Relaxed crystal structures

Na2(N3)Cl (R-3m), relaxed in r2SCAN+rVV10:
{"group": "R-3m", "cell": {"a": 3.751, "c": 24.934}, "sites": [["Cl", "3a", 0, 0, 0], ["Na", "6c", 0, 0, 0.2663], ["N", "3b", 0, 0, 0.5], ["N", "6c", 0, 0, 0.4529]]}

RuN3Cl2 (C2/m), relaxed in r2SCAN+rVV10:
{"group": "C2/m", "cell": {"a": 11.339, "b": 3.552, "c": 11.972, "beta": 105.66}, "sites": [["Ru", "4i", 0.1515, 0, 0.1939], ["Cl", "4i", 0.2615, 0.5, 0.1329], ["Cl", "4i", 0.0418, 0.5, 0.2561], ["N", "4i", 0.0339, 0, 0.0436], ["N", "4i", 0.2696, 0, 0.3448], ["N", "4i", 0.3368, 0, 0.4311]]}

RuN3F2 (C2/m), relaxed in r2SCAN+rVV10:
{"group": "C2/m", "cell": {"a": 9.217, "b": 3.201, "c": 11.779, "beta": 97.43}, "sites": [["Ru", "4i", 0.1567, 0, 0.1877], ["F", "4i", 0.272, 0.5, 0.1372], ["F", "4i", 0.042, 0.5, 0.2391], ["N", "4i", 0.0361, 0, 0.042], ["N", "4i", 0.2754, 0, 0.3355], ["N", "4i", 0.3415, 0, 0.4209]]}

RuN3F2 (P-1), relaxed in r2SCAN+rVV10:
{"group": "P-1", "cell": {"a": 5.161, "b": 5.823, "c": 6.251, "alpha": 86.27, "beta": 72.4, "gamma": 94.02}, "sites": [["Ru", "2i", 0.2134, 0.3639, 0.0711], ["F", "2i", 0.3915, 0.6783, 0.1053], ["F", "2i", 0.8358, 0.4702, 0.2107], ["N", "2i", 0.0537, 0.0808, 0.0162], ["N", "2i", 0.2535, 0.2324, 0.3422], ["N", "2i", 0.278, 0.1566, 0.5016]]}

C2HN3 (P63/mcm), relaxed in r2SCAN+rVV10:
{"group": "P6_3/mcm", "cell": {"a": 8.567, "c": 6.428}, "sites": [["C", "12j", 0.1693, 0.5358, 0.25], ["H", "6g", 0.2691, 0, 0.25], ["N", "6g", 0.3869, 0, 0.25], ["N", "12j", 0.1921, 0.7003, 0.25]]}

K2ReN3 (Cmcm), relaxed in r2SCAN+rVV10:
{"group": "Cmcm", "cell": {"a": 11.769, "b": 6.797, "c": 5.997}, "sites": [["K", "8g", 0.153, 0.2936, 0.25], ["Re", "4c", 0, 0.8365, 0.25], ["N", "4a", 0, 0, 0], ["N", "8g", 0.1221, 0.6888, 0.25]]}

OsN3F2 (P-1), relaxed in r2SCAN+rVV10:
{"group": "P-1", "cell": {"a": 5.229, "b": 5.848, "c": 6.213, "alpha": 86.05, "beta": 72.45, "gamma": 94.15}, "sites": [["Os", "2i", 0.212, 0.3588, 0.0744], ["F", "2i", 0.3937, 0.6756, 0.1039], ["F", "2i", 0.8365, 0.4667, 0.2095], ["N", "2i", 0.0537, 0.0803, 0.0178], ["N", "2i", 0.2511, 0.2275, 0.3438], ["N", "2i", 0.2762, 0.1525, 0.5057]]}

RuN3Cl2 (P-1), relaxed in r2SCAN+rVV10:
{"group": "P-1", "cell": {"a": 5.981, "b": 6.078, "c": 6.295, "alpha": 82.22, "beta": 77.09, "gamma": 98.03}, "sites": [["Ru", "2i", 0.2112, 0.3502, 0.0744], ["Cl", "2i", 0.4157, 0.6968, 0.1324], ["Cl", "2i", 0.8521, 0.4475, 0.2565], ["N", "2i", 0.0499, 0.0779, 0.0168], ["N", "2i", 0.2567, 0.1973, 0.3439], ["N", "2i", 0.2801, 0.1096, 0.5015]]}

AgC2N3 (P21/m), relaxed in r2SCAN+rVV10:
{"group": "P2_1/m", "cell": {"a": 3.392, "b": 16.053, "c": 3.393, "beta": 119.71}, "sites": [["Ag", "2a", 0, 0, 0], ["C", "4f", 0.4847, 0.1789, 0.2534], ["N", "2e", 0.6848, 0.25, 0.3576], ["N", "4f", 0.3531, 0.1104, 0.1849]]}
